Relaxed structures from a DFT study of these cases:
- a Si vacancy with added H near the interface of SiO2 on Si(001) (model 3)
- a Si vacancy near the interface of SiO2 on Si(001) (model 3)

They can include metastable forms and reference structures, such as a clean host or a free molecule. Learned potentials proposed many of the starting structures, and made any amorphous part.

A periodic cell (H7O69Si132, charge -1), relaxed in HSE06:
208
Lattice="10.8886 0 0 0 10.8886 0 0.5359 0.1607 30.0152" pbc="T T T"
O 2.79 8.197 0.182
O 8.285 2.713 0.283
Si 1.64 7.101 0.637
Si 4.388 4.117 0.652
Si 3.912 9.317 0.656
Si 1.27 1.297 0.75
Si 7.221 1.564 0.806
Si 7.435 7.39 0.819
Si 9.132 9.115 0.778
Si 9.397 3.782 0.871
Si 2.802 5.415 1.877
Si 2.796 0.028 2.006
Si 8.286 5.522 2.02
Si 0.068 8.204 2.003
Si 5.549 8.216 1.983
Si 5.64 2.769 2.083
Si 8.271 10.85 2.13
Si 10.895 2.615 2.207
Si 1.455 4.092 3.347
Si 4.186 6.771 3.3
Si 4.188 1.392 3.363
Si 6.93 4.164 3.442
Si 9.68 6.798 3.416
Si 1.419 9.568 3.386
Si 6.808 9.576 3.444
Si 9.59 1.274 3.558
Si 2.813 2.745 4.726
Si 2.809 8.153 4.675
Si 8.239 8.174 4.726
Si 5.494 0.05 4.798
Si 8.243 2.739 4.797
Si 0.125 5.435 4.768
Si 5.5 5.47 4.766
Si 0.1 10.849 4.854
Si 1.456 1.387 6.122
Si 4.135 4.11 6.13
Si 9.63 4.082 6.127
Si 1.466 6.82 6.107
Si 6.884 6.823 6.108
Si 4.133 9.524 6.089
Si 6.867 1.399 6.156
Si 9.58 9.503 6.155
Si 10.968 2.721 7.494
Si 5.511 2.77 7.485
Si 8.248 5.446 7.46
Si 2.765 5.46 7.517
Si 10.96 8.143 7.48
Si 5.509 8.181 7.455
Si 2.793 10.892 7.46
Si 8.234 10.901 7.506
Si 4.141 1.394 8.794
Si 6.895 4.109 8.85
Si 4.163 6.826 8.845
Si 9.603 6.781 8.846
Si 1.421 9.534 8.819
Si 6.853 9.527 8.841
Si 9.605 1.377 8.875
Si 1.371 4.094 8.888
Si 5.497 0.055 10.14
Si 8.223 2.735 10.238
Si 2.805 2.752 10.172
Si 5.528 5.467 10.199
Si 8.228 8.138 10.177
Si 2.775 8.188 10.188
Si 10.974 10.882 10.207
Si 10.849 5.406 10.294
Si 1.458 1.394 11.529
Si 6.787 1.408 11.546
Si 4.224 4.045 11.536
Si 1.435 6.766 11.53
Si 9.581 9.496 11.521
Si 4.106 9.648 11.492
Si 6.865 6.823 11.599
Si 9.4 4.118 11.765
Si 5.519 8.326 12.771
Si 8.177 10.879 12.806
Si 10.991 2.757 12.87
Si 2.903 5.461 12.854
Si 10.905 8.069 12.858
Si 2.838 0.101 12.953
Si 5.72 2.948 12.978
Si 7.846 5.446 13.287
Si 9.618 1.295 14.076
Si 4.297 6.931 14.132
Si 1.428 9.442 14.097
Si 1.573 4.058 14.197
Si 4.332 1.47 14.269
Si 9.597 6.745 14.346
Si 6.892 9.535 14.252
H 7.556 3.53 15.205
Si 6.065 5.815 15.265
Si 10.924 10.759 15.389
Si 2.85 8.213 15.47
Si 3.139 2.967 15.638
Si 11.15 5.396 15.58
Si 8.291 8.216 15.641
Si 8.56 2.558 15.71
Si 5.638 10.951 15.667
O 1.115 0.878 16.101
Si 4.478 4.626 16.522
Si 1.943 6.529 16.809
Si 4.052 9.652 16.837
Si 10.273 3.65 16.857
Si 9.478 9.722 16.899
Si 7.365 1.067 17.022
O 3.309 5.655 17.13
Si 0.989 2.022 17.234
O 2.511 2.592 17.164
Si 6.928 7.1 17.193
H 3.148 10.541 17.617
O 8.408 10.796 17.552
O 5.281 4.029 17.81
O 10.206 8.909 18.125
H 9.907 4.017 18.238
O 1.236 7.034 18.207
O 6.842 1.938 18.312
Si 5.408 8.511 18.318
O 0.503 1.262 18.586
Si 6.399 3.423 18.782
O 7.673 4.43 18.902
O 9.64 6.421 18.92
Si 10.769 7.594 18.888
Si 8.057 6.016 19.073
O 6.023 9.794 19.177
O 4.78 7.528 19.494
Si 10.989 1.223 20.139
O 5.726 3.274 20.234
O 11.163 8.089 20.384
O 9.39 1.127 20.459
O 4.753 0.832 20.636
Si 5.691 10.409 20.635
O 7.772 6.327 20.67
O 0.755 10.748 20.74
O 0.643 2.587 20.784
O 3.231 2.907 21.014
Si 4.736 2.374 21.123
Si 4.598 7.697 21.092
Si 10.985 9.388 21.326
O 7.084 10.854 21.303
O 1.63 4.954 21.441
O 3.093 7.252 21.484
O 4.915 9.247 21.472
O 9.394 9.638 21.531
Si 8.645 0.182 21.555
Si 1.794 3.333 21.616
O 5.59 6.756 21.949
Si 7.069 6.141 22.118
Si 2.387 6.073 22.328
O 5.287 2.525 22.641
O 6.999 4.588 22.597
O 0.78 9.131 22.758
O 8.796 0.838 23.021
O 1.576 2.841 23.134
O 3.53 5.248 23.124
O 7.798 6.958 23.322
O 1.411 6.7 23.446
Si 6.244 3.487 23.518
H 2.017 3.287 23.861
Si 0.703 8.058 23.951
O 7.272 2.539 24.323
O 10.079 7.705 24.314
Si 8.135 1.178 24.444
O 5.357 4.267 24.633
Si 3.975 5.091 24.656
Si 8.613 7.212 24.694
O 7.207 10.816 24.94
O 2.771 4.239 25.346
O 4.151 6.539 25.331
O 1.407 8.665 25.253
O 9.36 1.448 25.465
O 8.705 5.817 25.53
O 7.971 8.376 25.635
O 5.46 8.826 25.748
Si 6.903 9.562 25.929
H 2.873 10.605 25.941
O 0.777 2.702 26.166
Si 4.579 7.641 26.434
Si 2.167 9.426 26.454
Si 10.171 2.226 26.614
Si 2.051 3.575 26.633
O 9.358 3.594 26.963
Si 8.975 5.174 26.991
O 3.257 8.353 27.043
O 3.138 2.618 27.339
O 5.318 4.14 27.434
O 6.929 10.178 27.437
O 1.633 4.755 27.642
O 5.425 6.823 27.558
O 1.093 9.915 27.567
O 10.199 6.004 27.682
O 10.353 1.155 27.824
O 5.374 1.434 27.769
O 7.622 5.345 27.853
Si 4.582 2.815 28.03
Si 6.04 5.431 28.125
Si 6.15 0.215 28.518
Si 0.568 5.513 28.588
Si 11.03 10.76 28.57
O 9.927 9.759 29.218
O 1.361 6.712 29.323
O 5.096 10.177 29.329
H 7.686 7.303 29.402
O 7.2 0.915 29.515
O 4.408 3.125 29.607
O 10.861 4.463 29.648
O 5.767 5.345 29.724
O 0.98 0.384 29.843
H 2.373 2.431 29.831

A periodic cell (H7O69Si132, charge -3), relaxed in HSE06:
208
Lattice="10.8886 0 0 0 10.8886 0 0.5359 0.1607 30.0152" pbc="T T T"
O 2.814 8.181 0.168
O 8.315 2.697 0.264
Si 4.408 4.117 0.673
Si 1.665 7.092 0.651
Si 3.932 9.3 0.665
Si 1.296 1.285 0.761
Si 7.247 1.56 0.812
Si 7.466 7.378 0.822
Si 9.152 9.103 0.791
Si 9.426 3.761 0.871
Si 2.826 5.41 1.889
Si 2.827 0.015 2.004
Si 8.334 5.512 2.002
Si 0.095 8.199 2.005
Si 5.577 8.204 1.979
Si 5.675 2.766 2.084
Si 8.297 10.842 2.132
Si 10.924 2.603 2.209
Si 4.222 6.76 3.304
Si 4.226 1.377 3.356
Si 1.488 4.073 3.351
Si 6.988 4.155 3.43
Si 9.717 6.782 3.412
Si 1.457 9.554 3.387
Si 6.841 9.558 3.443
Si 9.624 1.258 3.56
Si 2.855 2.726 4.718
Si 5.556 5.455 4.747
Si 2.848 8.14 4.672
Si 8.275 8.152 4.713
Si 5.528 0.035 4.792
Si 8.285 2.727 4.791
Si 0.161 5.418 4.763
Si 0.139 10.832 4.846
Si 1.501 1.364 6.115
Si 6.91 1.382 6.141
Si 4.205 4.086 6.099
Si 9.677 4.062 6.126
Si 1.513 6.799 6.097
Si 6.924 6.808 6.105
Si 4.17 9.51 6.089
Si 9.623 9.477 6.137
Si 0.138 2.702 7.485
Si 5.557 2.742 7.478
Si 2.853 5.442 7.472
Si 8.29 5.427 7.455
Si 11.003 8.123 7.466
Si 5.549 8.168 7.453
Si 2.834 10.875 7.465
Si 8.281 10.879 7.478
Si 4.194 1.368 8.805
Si 9.645 1.35 8.848
Si 1.488 4.075 8.834
Si 6.936 4.083 8.845
Si 4.207 6.807 8.843
Si 9.654 6.765 8.833
Si 1.461 9.51 8.819
Si 6.904 9.515 8.829
Si 2.876 2.737 10.186
Si 8.293 2.715 10.213
Si 10.983 5.38 10.197
Si 5.579 5.453 10.196
Si 8.249 8.108 10.163
Si 2.819 8.169 10.197
Si 5.551 10.919 10.157
Si 11.007 10.859 10.199
Si 1.516 1.354 11.519
Si 6.835 1.414 11.547
Si 1.474 6.743 11.533
Si 9.606 9.462 11.505
Si 4.171 9.597 11.521
Si 4.29 4.039 11.564
Si 9.559 4.138 11.619
Si 6.959 6.749 11.604
Si 11.038 2.738 12.814
Si 5.551 8.213 12.798
Si 8.192 10.842 12.79
Si 2.938 5.447 12.879
Si 10.889 8.014 12.858
Si 5.798 2.955 13.021
Si 2.861 10.945 12.963
Si 7.947 5.19 13.129
Si 9.619 1.308 14.025
Si 1.39 9.419 14.075
Si 4.321 1.494 14.244
Si 1.574 4.043 14.195
Si 4.29 6.895 14.232
Si 6.878 9.507 14.24
Si 9.517 6.654 14.256
H 7.579 3.601 15.111
Si 10.868 10.737 15.348
Si 5.96 5.744 15.442
Si 11.096 5.391 15.529
Si 2.791 8.204 15.478
Si 8.52 2.575 15.626
Si 8.231 8.136 15.617
Si 5.593 10.941 15.62
Si 3.142 2.992 15.667
O 1.057 0.811 16.126
Si 4.341 4.71 16.677
Si 10.234 3.634 16.802
Si 1.821 6.543 16.819
Si 4.012 9.657 16.829
Si 9.383 9.706 16.841
Si 7.303 1.097 16.936
Si 0.941 2.002 17.202
O 2.472 2.535 17.161
Si 6.823 7.138 17.226
O 3.075 5.607 17.304
O 8.328 10.811 17.48
H 3.125 10.581 17.589
O 5.08 4.052 18.004
O 6.768 1.982 18.222
H 9.852 4.006 18.182
O 1.1 7.109 18.187
O 10.068 8.964 18.151
Si 5.375 8.569 18.35
O 0.444 1.285 18.586
Si 6.321 3.428 18.789
O 7.586 4.452 18.896
O 9.546 6.442 18.931
Si 10.643 7.64 18.877
Si 7.958 6.044 19.058
O 5.95 9.86 19.242
O 4.737 7.587 19.543
Si 10.946 1.251 20.13
O 5.79 3.179 20.3
O 11.057 8.115 20.386
O 9.348 1.176 20.479
O 7.714 6.327 20.685
Si 5.638 10.435 20.706
O 0.696 10.772 20.746
O 4.652 0.822 20.761
O 0.631 2.6 20.789
O 3.232 2.978 21.022
Si 4.576 7.718 21.135
Si 4.713 2.382 21.171
Si 10.917 9.414 21.32
O 7.031 10.929 21.355
O 1.591 4.978 21.461
O 3.063 7.285 21.531
Si 8.599 0.238 21.573
Si 1.778 3.356 21.61
O 4.922 9.25 21.568
O 9.333 9.686 21.566
O 5.547 6.748 21.994
Si 7.035 6.143 22.13
Si 2.352 6.094 22.344
O 6.984 4.592 22.629
O 5.224 2.557 22.707
O 0.736 9.147 22.747
O 8.775 0.896 23.041
O 1.569 2.851 23.131
O 3.491 5.263 23.143
O 7.778 6.959 23.335
O 1.37 6.715 23.464
Si 6.215 3.508 23.554
H 2.031 3.288 23.85
Si 0.676 8.086 23.946
O 10.054 7.747 24.332
O 7.23 2.552 24.372
Si 8.11 1.199 24.466
O 5.348 4.319 24.662
Si 3.949 5.11 24.668
Si 8.597 7.22 24.7
O 7.195 10.817 24.942
O 1.402 8.7 25.236
O 2.764 4.226 25.348
O 4.102 6.558 25.349
O 9.333 1.46 25.493
O 8.724 5.827 25.535
O 7.942 8.371 25.648
O 5.439 8.836 25.76
Si 6.886 9.567 25.936
H 2.875 10.622 25.938
O 0.771 2.694 26.181
Si 4.555 7.652 26.448
Si 2.156 9.449 26.448
Si 10.161 2.232 26.637
Si 2.046 3.572 26.64
O 9.36 3.608 26.973
Si 8.978 5.189 27.003
O 3.236 8.374 27.048
O 3.135 2.622 27.351
O 5.313 4.143 27.439
O 6.927 10.189 27.436
O 1.08 9.941 27.549
O 1.628 4.772 27.62
O 5.404 6.825 27.561
O 10.197 6.013 27.706
O 10.341 1.163 27.843
O 5.37 1.437 27.78
O 7.61 5.361 27.835
Si 4.581 2.819 28.046
Si 6.031 5.437 28.131
Si 6.152 0.219 28.532
Si 0.576 5.511 28.6
Si 11.027 10.766 28.584
O 9.937 9.751 29.221
O 1.379 6.7 29.331
O 5.104 10.168 29.327
H 7.713 7.298 29.403
O 7.212 0.917 29.513
O 4.415 3.133 29.617
O 10.889 4.428 29.631
O 5.776 5.346 29.726
O 0.995 0.382 29.841
H 2.394 2.41 29.829
